Relaxed structures from a DFT study of Nb on Rh's site at the 1/2⟨110⟩ 60° dislocation in Rh (Fm-3m)

They can include metastable forms and reference structures, such as a clean host or a free molecule. Learned potentials proposed many of the starting structures, and made any amorphous part.

The defect in the dipole's cell (NbRh629), relaxed in PBEsol with the first 420 atoms held:
630
Lattice="40.6923 0 -0.6684 1.2043 26.2167 0.6924 0 0 8.0214" pbc="T T T"
Rh 19.523 1.009 -0.283
Rh 39.639 9.877 -0.299
Rh 29.058 0.848 -0.168
Rh 24.29 0.858 -0.246
Rh 25.884 3.016 -0.175
Rh 21.156 3.115 -0.21
Rh 22.783 5.244 -0.15
Rh 38.204 7.618 -0.202
Rh 35.098 9.699 -0.171
Rh 36.579 11.949 -0.233
Rh 33.828 0.95 -0.06
Rh 30.61 3.037 -0.112
Rh 35.337 3.162 -0.056
Rh 27.461 5.187 -0.125
Rh 32.133 5.243 -0.098
Rh 36.815 5.379 -0.078
Rh 33.62 7.463 -0.122
Rh 38.6 1.124 0.007
Rh 40.088 3.338 0.003
Rh 2.021 7.829 0.24
Rh 33.509 24.956 0.602
Rh 0.868 5.543 0.703
Rh 35.343 20.712 0.672
Rh 36.815 22.917 0.705
Rh 38.303 25.131 0.701
Rh 2.701 1.299 0.774
Rh 40.088 20.876 0.786
Rh 41.566 23.092 0.764
Rh 7.524 1.367 0.937
Rh 4.237 3.482 0.891
Rh 40.325 14.306 0.942
Rh 38.699 18.637 0.91
Rh 17.13 1.117 1.041
Rh 12.33 1.321 1.006
Rh 9.119 3.534 1.036
Rh 40.47 7.722 1.049
Rh 38.845 12.043 1.031
Rh 37.264 16.377 1.008
Rh 26.672 0.838 1.121
Rh 21.91 0.917 1.071
Rh 23.523 3.05 1.142
Rh 18.78 3.206 1.115
Rh 13.991 3.427 1.091
Rh 5.761 5.64 1.101
Rh 37.373 9.78 1.11
Rh 35.793 14.118 1.095
Rh 31.446 0.884 1.229
Rh 28.246 3.013 1.191
Rh 25.124 5.201 1.198
Rh 29.797 5.202 1.227
Rh 20.435 5.313 1.179
Rh 34.471 5.305 1.249
Rh 15.682 5.508 1.171
Rh 10.679 5.668 1.161
Rh 31.317 7.41 1.23
Rh 35.918 7.533 1.186
Rh 13.092 7.872 1.235
Rh 32.817 9.634 1.207
Rh 34.31 11.87 1.167
Rh 36.211 1.033 1.312
Rh 32.972 3.09 1.255
Rh 37.709 3.246 1.306
Rh 39.172 5.462 1.281
Rh 8.712 7.89 1.279
Rh 14.644 9.988 1.295
Rh 10.167 10.113 1.344
Rh 4.257 7.856 1.431
Rh 5.706 10.07 1.444
Rh 7.198 12.293 1.428
Rh 11.697 12.292 1.371
Rh 13.247 14.443 1.402
Rh 8.709 14.504 1.432
Rh 2.382 25.305 1.436
Rh 2.685 12.212 1.54
Rh 4.172 14.444 1.496
Rh 1.112 16.556 1.548
Rh 5.676 16.668 1.478
Rh 10.244 16.691 1.451
Rh 2.59 18.792 1.498
Rh 7.199 18.879 1.478
Rh 11.812 18.861 1.483
Rh 4.077 21.012 1.474
Rh 13.427 21.012 1.526
Rh 8.749 21.069 1.501
Rh 5.6 23.218 1.488
Rh 7.151 25.407 1.544
Rh 1.209 9.975 1.613
Rh 15.054 23.141 1.586
Rh 10.326 23.24 1.551
Rh 11.919 25.398 1.622
Rh 16.687 25.248 1.658
Rh 31.1 24.913 1.846
Rh 34.413 22.821 1.972
Rh 35.906 25.035 1.999
Rh 0.304 1.219 2.051
Rh 1.797 3.434 2.077
Rh 37.731 20.793 2.1
Rh 39.194 23.009 2.075
Rh 40.692 25.222 2.07
Rh 5.11 1.342 2.204
Rh 40.986 18.722 2.196
Rh 9.931 1.367 2.315
Rh 6.673 3.512 2.323
Rh 3.327 5.594 2.303
Rh 41.111 12.137 2.288
Rh 39.531 16.474 2.272
Rh 36.434 18.532 2.334
Rh 24.29 0.858 2.428
Rh 19.523 1.009 2.391
Rh 14.732 1.227 2.363
Rh 16.392 3.313 2.441
Rh 11.568 3.517 2.406
Rh 39.639 9.877 2.374
Rh 36.579 11.949 2.441
Rh 38.059 14.212 2.351
Rh 35.003 16.28 2.438
Rh 29.058 0.848 2.506
Rh 25.884 3.016 2.499
Rh 21.156 3.115 2.464
Rh 22.783 5.244 2.524
Rh 27.461 5.187 2.549
Rh 18.073 5.403 2.511
Rh 13.223 5.612 2.504
Rh 8.193 5.663 2.482
Rh 38.204 7.618 2.472
Rh 35.098 9.699 2.502
Rh 33.828 0.95 2.613
Rh 30.61 3.037 2.562
Rh 35.337 3.162 2.617
Rh 32.133 5.243 2.576
Rh 36.815 5.379 2.596
Rh 33.62 7.463 2.552
Rh 15.296 7.746 2.563
Rh 10.905 7.923 2.589
Rh 38.6 1.124 2.681
Rh 40.088 3.338 2.677
Rh 6.492 7.859 2.666
Rh 7.936 10.096 2.723
Rh 12.404 10.082 2.652
Rh 9.446 12.31 2.731
Rh 4.946 12.263 2.812
Rh 6.442 14.485 2.795
Rh 10.978 14.492 2.751
Rh 3.393 16.621 2.843
Rh 7.96 16.694 2.798
Rh 12.528 16.655 2.783
Rh 4.893 18.845 2.82
Rh 9.506 18.885 2.816
Rh 1.739 20.95 2.801
Rh 6.413 21.054 2.822
Rh 3.238 23.165 2.794
Rh 4.764 25.371 2.82
Rh 2.021 7.829 2.913
Rh 3.464 10.04 2.855
Rh 1.901 14.385 2.884
Rh 11.086 21.055 2.852
Rh 7.963 23.243 2.859
Rh 12.687 23.206 2.908
Rh 9.538 25.418 2.928
Rh 14.3 25.339 2.979
Rh 35.343 20.712 3.346
Rh 33.509 24.956 3.276
Rh 2.701 1.299 3.447
Rh 0.868 5.543 3.376
Rh 36.815 22.917 3.379
Rh 41.566 23.092 3.438
Rh 38.303 25.131 3.375
Rh 40.088 20.876 3.459
Rh 7.524 1.367 3.611
Rh 4.237 3.482 3.565
Rh 40.325 14.306 3.616
Rh 38.699 18.637 3.584
Rh 21.91 0.917 3.744
Rh 17.13 1.117 3.714
Rh 12.33 1.321 3.679
Rh 9.119 3.534 3.71
Rh 40.47 7.722 3.722
Rh 38.845 12.043 3.705
Rh 37.264 16.377 3.682
Rh 26.672 0.838 3.795
Rh 23.523 3.05 3.816
Rh 18.78 3.206 3.788
Rh 13.991 3.427 3.765
Rh 15.682 5.508 3.845
Rh 5.761 5.64 3.775
Rh 10.679 5.668 3.835
Rh 37.373 9.78 3.784
Rh 34.31 11.87 3.84
Rh 35.793 14.118 3.769
Rh 31.446 0.884 3.903
Rh 28.247 3.013 3.864
Rh 32.972 3.09 3.929
Rh 25.124 5.201 3.871
Rh 29.797 5.202 3.901
Rh 20.435 5.313 3.852
Rh 34.471 5.305 3.923
Rh 31.317 7.41 3.904
Rh 35.918 7.533 3.86
Rh 13.092 7.872 3.909
Rh 32.817 9.634 3.881
Rh 36.211 1.033 3.985
Rh 37.709 3.246 3.98
Rh 39.172 5.462 3.955
Rh 8.712 7.89 3.953
Rh 14.644 9.988 3.969
Rh 10.167 10.113 4.018
Rh 11.697 12.292 4.044
Rh 4.257 7.856 4.105
Rh 5.706 10.07 4.117
Rh 7.198 12.293 4.102
Rh 13.247 14.443 4.076
Rh 8.709 14.504 4.106
Rh 10.244 16.691 4.125
Rh 4.077 21.012 4.148
Rh 2.382 25.305 4.11
Rh 2.685 12.212 4.213
Rh 4.172 14.444 4.17
Rh 1.112 16.556 4.222
Rh 5.676 16.668 4.152
Rh 2.59 18.792 4.172
Rh 7.199 18.879 4.152
Rh 11.812 18.861 4.156
Rh 13.427 21.012 4.2
Rh 8.749 21.069 4.175
Rh 5.6 23.218 4.161
Rh 10.326 23.24 4.225
Rh 7.151 25.407 4.217
Rh 1.209 9.975 4.286
Rh 15.054 23.141 4.26
Rh 16.687 25.248 4.332
Rh 11.919 25.398 4.295
Rh 31.1 24.913 4.519
Rh 34.413 22.821 4.646
Rh 0.304 1.219 4.725
Rh 39.194 23.009 4.749
Rh 35.906 25.035 4.672
Rh 40.692 25.222 4.744
Rh 1.797 3.434 4.751
Rh 37.731 20.793 4.774
Rh 5.11 1.342 4.877
Rh 39.531 16.474 4.946
Rh 40.986 18.722 4.87
Rh 14.732 1.227 5.036
Rh 9.931 1.367 4.989
Rh 6.672 3.512 4.996
Rh 3.327 5.594 4.977
Rh 39.639 9.877 5.048
Rh 41.111 12.137 4.962
Rh 38.059 14.212 5.025
Rh 36.434 18.532 5.008
Rh 24.29 0.858 5.102
Rh 19.523 1.009 5.065
Rh 21.156 3.115 5.138
Rh 16.392 3.313 5.115
Rh 11.568 3.517 5.079
Rh 38.204 7.618 5.146
Rh 36.579 11.949 5.114
Rh 35.003 16.28 5.112
Rh 29.058 0.848 5.18
Rh 25.884 3.016 5.173
Rh 30.61 3.037 5.236
Rh 22.783 5.244 5.198
Rh 27.461 5.187 5.223
Rh 32.133 5.243 5.25
Rh 18.073 5.403 5.184
Rh 13.223 5.612 5.177
Rh 8.193 5.663 5.156
Rh 33.62 7.463 5.226
Rh 15.296 7.746 5.237
Rh 35.098 9.699 5.176
Rh 33.828 0.95 5.287
Rh 35.337 3.162 5.291
Rh 40.088 3.338 5.35
Rh 36.815 5.379 5.27
Rh 6.492 7.859 5.34
Rh 10.905 7.923 5.263
Rh 12.404 10.082 5.325
Rh 38.6 1.124 5.354
Rh 7.936 10.096 5.397
Rh 9.446 12.31 5.404
Rh 10.978 14.492 5.425
Rh 3.464 10.04 5.529
Rh 4.946 12.263 5.486
Rh 6.442 14.485 5.469
Rh 3.393 16.621 5.517
Rh 7.96 16.694 5.472
Rh 12.528 16.655 5.456
Rh 4.893 18.845 5.494
Rh 9.506 18.885 5.49
Rh 1.739 20.95 5.475
Rh 6.413 21.054 5.496
Rh 11.086 21.055 5.526
Rh 3.238 23.165 5.468
Rh 7.963 23.243 5.533
Rh 4.764 25.371 5.494
Rh 2.021 7.829 5.587
Rh 1.901 14.385 5.557
Rh 12.687 23.206 5.582
Rh 9.538 25.418 5.602
Rh 14.3 25.339 5.653
Rh 33.509 24.956 5.95
Rh 0.868 5.543 6.05
Rh 35.343 20.712 6.02
Rh 38.303 25.131 6.049
Rh 2.701 1.299 6.121
Rh 40.088 20.876 6.133
Rh 36.815 22.917 6.052
Rh 41.566 23.092 6.112
Rh 4.237 3.482 6.239
Rh 7.524 1.367 6.284
Rh 40.325 14.306 6.29
Rh 38.699 18.637 6.258
Rh 21.91 0.917 6.418
Rh 17.13 1.117 6.388
Rh 12.33 1.321 6.353
Rh 13.991 3.427 6.438
Rh 9.119 3.534 6.383
Rh 5.761 5.64 6.449
Rh 40.47 7.722 6.396
Rh 38.845 12.043 6.378
Rh 35.793 14.118 6.442
Rh 37.264 16.377 6.356
Rh 26.672 0.838 6.469
Rh 23.523 3.05 6.489
Rh 28.247 3.013 6.538
Rh 18.78 3.206 6.462
Rh 25.124 5.201 6.545
Rh 20.435 5.313 6.526
Rh 15.682 5.508 6.518
Rh 10.679 5.668 6.509
Rh 35.918 7.533 6.533
Rh 37.373 9.78 6.457
Rh 34.31 11.87 6.514
Rh 31.446 0.884 6.576
Rh 32.972 3.09 6.603
Rh 29.797 5.202 6.575
Rh 34.471 5.305 6.596
Rh 39.172 5.462 6.629
Rh 31.317 7.41 6.577
Rh 8.712 7.89 6.627
Rh 13.092 7.872 6.583
Rh 32.817 9.634 6.554
Rh 14.644 9.988 6.643
Rh 36.211 1.033 6.659
Rh 37.709 3.246 6.654
Rh 10.167 10.113 6.691
Rh 11.697 12.292 6.718
Rh 4.257 7.856 6.778
Rh 5.706 10.071 6.791
Rh 7.198 12.293 6.775
Rh 4.172 14.444 6.843
Rh 13.247 14.443 6.75
Rh 8.709 14.504 6.78
Rh 5.676 16.668 6.826
Rh 10.244 16.691 6.799
Rh 2.59 18.792 6.846
Rh 7.199 18.879 6.826
Rh 11.812 18.861 6.83
Rh 4.077 21.012 6.821
Rh 8.749 21.069 6.848
Rh 5.6 23.218 6.835
Rh 2.382 25.305 6.784
Rh 2.685 12.212 6.887
Rh 1.112 16.556 6.895
Rh 13.427 21.012 6.874
Rh 15.054 23.141 6.934
Rh 10.326 23.24 6.898
Rh 7.151 25.407 6.891
Rh 1.209 9.975 6.96
Rh 16.687 25.248 7.006
Rh 11.919 25.398 6.969
Rh 31.1 24.913 7.193
Rh 34.413 22.821 7.319
Rh 35.906 25.035 7.346
Rh 0.304 1.219 7.398
Rh 1.797 3.434 7.424
Rh 37.731 20.793 7.447
Rh 39.194 23.009 7.422
Rh 40.692 25.222 7.417
Rh 40.986 18.722 7.544
Rh 5.11 1.342 7.551
Rh 41.111 12.137 7.635
Rh 39.531 16.474 7.62
Rh 14.732 1.227 7.71
Rh 9.931 1.367 7.662
Rh 6.672 3.512 7.67
Rh 3.327 5.594 7.651
Rh 38.059 14.212 7.698
Rh 36.434 18.532 7.681
Rh 16.392 3.313 7.788
Rh 11.568 3.517 7.753
Rh 8.193 5.663 7.829
Rh 35.003 16.28 7.785
Rh 18.073 5.403 7.858
Rh 13.223 5.612 7.851
Rh 15.296 7.746 7.911
Rh 10.905 7.924 7.936
Rh 6.492 7.859 8.014
Rh 12.404 10.082 7.999
Rh 7.936 10.096 8.07
Rh 9.446 12.31 8.078
Rh 6.442 14.485 8.143
Rh 10.978 14.492 8.1
Rh 7.96 16.694 8.146
Rh 12.528 16.655 8.131
Rh 1.739 20.95 8.149
Rh 3.238 23.165 8.142
Rh 3.464 10.04 8.202
Rh 4.946 12.263 8.16
Rh 1.901 14.385 8.232
Rh 3.393 16.621 8.191
Rh 4.893 18.845 8.168
Rh 9.506 18.885 8.164
Rh 6.413 21.054 8.171
Rh 11.086 21.055 8.2
Rh 7.963 23.243 8.207
Rh 4.764 25.371 8.168
Rh 12.687 23.206 8.256
Rh 14.3 25.339 8.327
Rh 9.538 25.418 8.276
Rh 33.528 14.042 -0.162
Rh 24.398 7.394 -0.107
Rh 29.012 7.376 -0.102
Rh 19.806 7.522 -0.113
Rh 25.968 9.56 -0.078
Rh 30.535 9.586 -0.102
Rh 21.407 9.661 -0.065
Rh 27.501 11.752 -0.055
Rh 32.04 11.81 -0.12
Rh 22.966 11.813 -0.026
Rh 24.516 13.965 0.006
Rh 29.015 13.963 -0.047
Rh 26.059 16.141 0.038
Rh 23.107 18.397 0.143
Rh 27.516 18.359 0.105
Rh 25.524 20.594 0.219
Rh 30.448 20.616 0.273
Rh 27.093 22.722 0.34
Rh 22.218 22.835 0.284
Rh 23.88 24.939 0.37
Rh 28.687 24.89 0.438
Rh 31.972 22.773 0.482
Rh 34.193 18.426 1.138
Rh 22.096 7.445 1.227
Rh 26.705 7.371 1.235
Rh 17.535 7.623 1.224
Rh 31.27 13.989 1.238
Rh 32.749 16.215 1.199
Rh 23.683 9.596 1.267
Rh 28.253 9.559 1.251
Rh 19.139 9.756 1.275
Rh 25.24 11.741 1.308
Rh 29.772 11.768 1.254
Rh 20.702 11.896 1.319
Rh 16.196 12.115 1.341
Rh 26.766 13.943 1.328
Rh 28.301 16.158 1.341
Rh 22.264 14.037 1.361
Rh 17.761 14.25 1.383
Rh 23.81 16.175 1.384
Rh 19.301 16.39 1.445
Rh 14.804 16.589 1.444
Rh 29.73 18.4 1.39
Rh 25.304 18.331 1.459
Rh 20.905 18.505 1.493
Rh 16.4 18.733 1.489
Rh 18.139 20.854 1.539
Rh 28.012 20.59 1.569
Rh 23 20.675 1.563
Rh 24.65 22.753 1.646
Rh 19.818 22.943 1.61
Rh 32.882 20.661 1.741
Rh 29.535 22.742 1.725
Rh 26.282 24.892 1.735
Rh 21.478 25.031 1.688
Rh 33.528 14.041 2.511
Rh 24.398 7.391 2.567
Rh 29.013 7.376 2.572
Rh 19.806 7.524 2.561
Rh 25.969 9.559 2.598
Rh 30.536 9.586 2.572
Rh 21.406 9.665 2.608
Rh 16.886 9.867 2.619
Rh 27.508 11.748 2.619
Rh 22.967 11.815 2.648
Rh 32.04 11.809 2.555
Rh 29.02 13.954 2.624
Rh 30.515 16.182 2.608
Rh 31.962 18.401 2.622
Rh 18.446 12 2.666
Rh 13.948 12.222 2.691
Rh 24.516 13.965 2.685
Rh 20.013 14.142 2.71
Rh 15.507 14.357 2.73
Rh 26.047 16.142 2.713
Rh 21.569 16.27 2.754
Rh 17.065 16.498 2.776
Rh 23.114 18.391 2.812
Rh 27.503 18.358 2.774
Rh 18.667 18.636 2.828
Rh 14.112 18.809 2.824
Rh 25.523 20.592 2.889
Rh 30.449 20.616 2.947
Rh 20.537 20.75 2.88
Rh 15.776 20.944 2.872
Rh 17.43 23.05 2.936
Rh 27.091 22.723 3.013
Rh 22.223 22.835 2.959
Rh 23.88 24.941 3.044
Rh 19.079 25.14 3.01
Rh 28.686 24.889 3.112
Rh 31.972 22.773 3.156
Rh 34.193 18.426 3.813
Rh 22.097 7.445 3.9
Rh 26.704 7.371 3.906
Rh 17.535 7.624 3.897
Rh 23.683 9.596 3.941
Rh 28.253 9.559 3.927
Rh 19.139 9.756 3.948
Rh 29.772 11.768 3.931
Rh 31.269 13.989 3.914
Rh 32.749 16.214 3.869
Rh 25.241 11.741 3.961
Rh 20.701 11.897 3.996
Rh 16.196 12.115 4.014
Rh 26.767 13.944 3.992
Rh 22.264 14.039 4.037
Rh 28.301 16.157 3.987
Rh 17.76 14.249 4.057
Rh 23.806 16.181 4.092
Rh 19.301 16.387 4.095
Rh 14.804 16.588 4.115
Rh 25.304 18.336 4.142
Rh 29.727 18.4 4.06
Rh 20.907 18.503 4.153
Rh 16.4 18.733 4.165
Rh 28.012 20.592 4.242
Rh 22.995 20.675 4.211
Rh 18.139 20.854 4.214
Rh 24.647 22.755 4.319
Rh 19.818 22.942 4.284
Rh 32.882 20.661 4.415
Rh 29.535 22.743 4.399
Rh 26.281 24.891 4.409
Rh 21.478 25.031 4.36
Rh 24.398 7.394 5.241
Rh 29.012 7.376 5.246
Rh 19.806 7.522 5.234
Rh 30.535 9.586 5.246
Rh 32.04 11.81 5.229
Rh 33.528 14.042 5.185
Rh 25.968 9.56 5.274
Rh 21.407 9.663 5.28
Rh 16.885 9.866 5.293
Rh 22.967 11.814 5.321
Rh 27.501 11.752 5.293
Rh 18.443 12 5.339
Rh 29.015 13.963 5.298
Rh 30.514 16.184 5.284
Rh 31.959 18.401 5.296
Rh 13.948 12.222 5.365
Rh 24.516 13.965 5.356
Rh 20.008 14.134 5.385
Rh 15.508 14.358 5.404
Rh 26.054 16.145 5.385
Rh 21.557 16.268 5.431
Rh 27.514 18.361 5.441
Rh 17.064 16.498 5.452
Rh 23.107 18.401 5.494
Rh 18.672 18.629 5.5
Rh 14.112 18.808 5.498
Rh 15.775 20.943 5.545
Rh 25.519 20.599 5.558
Rh 30.448 20.615 5.621
Rh 20.536 20.745 5.553
Rh 22.218 22.835 5.636
Rh 17.43 23.05 5.61
Rh 27.092 22.723 5.688
Rh 23.88 24.939 5.719
Rh 19.08 25.139 5.683
Rh 31.972 22.773 5.829
Rh 28.687 24.89 5.786
Rh 32.75 16.214 6.544
Rh 34.192 18.426 6.486
Rh 22.097 7.446 6.574
Rh 26.705 7.369 6.581
Rh 17.536 7.626 6.571
Rh 23.684 9.603 6.615
Rh 28.252 9.56 6.599
Rh 19.139 9.755 6.622
Rh 25.235 11.762 6.646
Rh 29.77 11.77 6.603
Rh 31.268 13.99 6.586
Rh 20.689 11.871 6.666
Rh 16.196 12.116 6.688
Rh 26.767 13.946 6.67
Rh 22.257 14.028 6.708
Rh 17.763 14.252 6.731
Nb 23.814 16.196 6.75
Rh 28.286 16.16 6.677
Rh 29.726 18.396 6.735
Rh 19.317 16.384 6.78
Rh 14.802 16.589 6.79
Rh 25.334 18.348 6.813
Rh 20.909 18.505 6.835
Rh 16.402 18.732 6.838
Rh 28.013 20.591 6.915
Rh 23.002 20.654 6.897
Rh 18.139 20.852 6.887
Rh 24.644 22.745 6.993
Rh 19.819 22.941 6.957
Rh 21.478 25.031 7.035
Rh 32.882 20.662 7.089
Rh 29.536 22.743 7.073
Rh 26.281 24.89 7.083
Rh 16.885 9.866 7.967
Rh 18.443 12 8.015
Rh 13.948 12.222 8.038
Rh 30.515 16.184 7.953
Rh 31.959 18.401 7.97
Rh 20.008 14.135 8.058
Rh 15.508 14.358 8.077
Rh 21.56 16.267 8.102
Rh 17.065 16.497 8.121
Rh 18.671 18.629 8.175
Rh 14.112 18.808 8.171
Rh 20.536 20.745 8.228
Rh 15.775 20.943 8.219
Rh 17.43 23.05 8.283
Rh 19.081 25.139 8.357
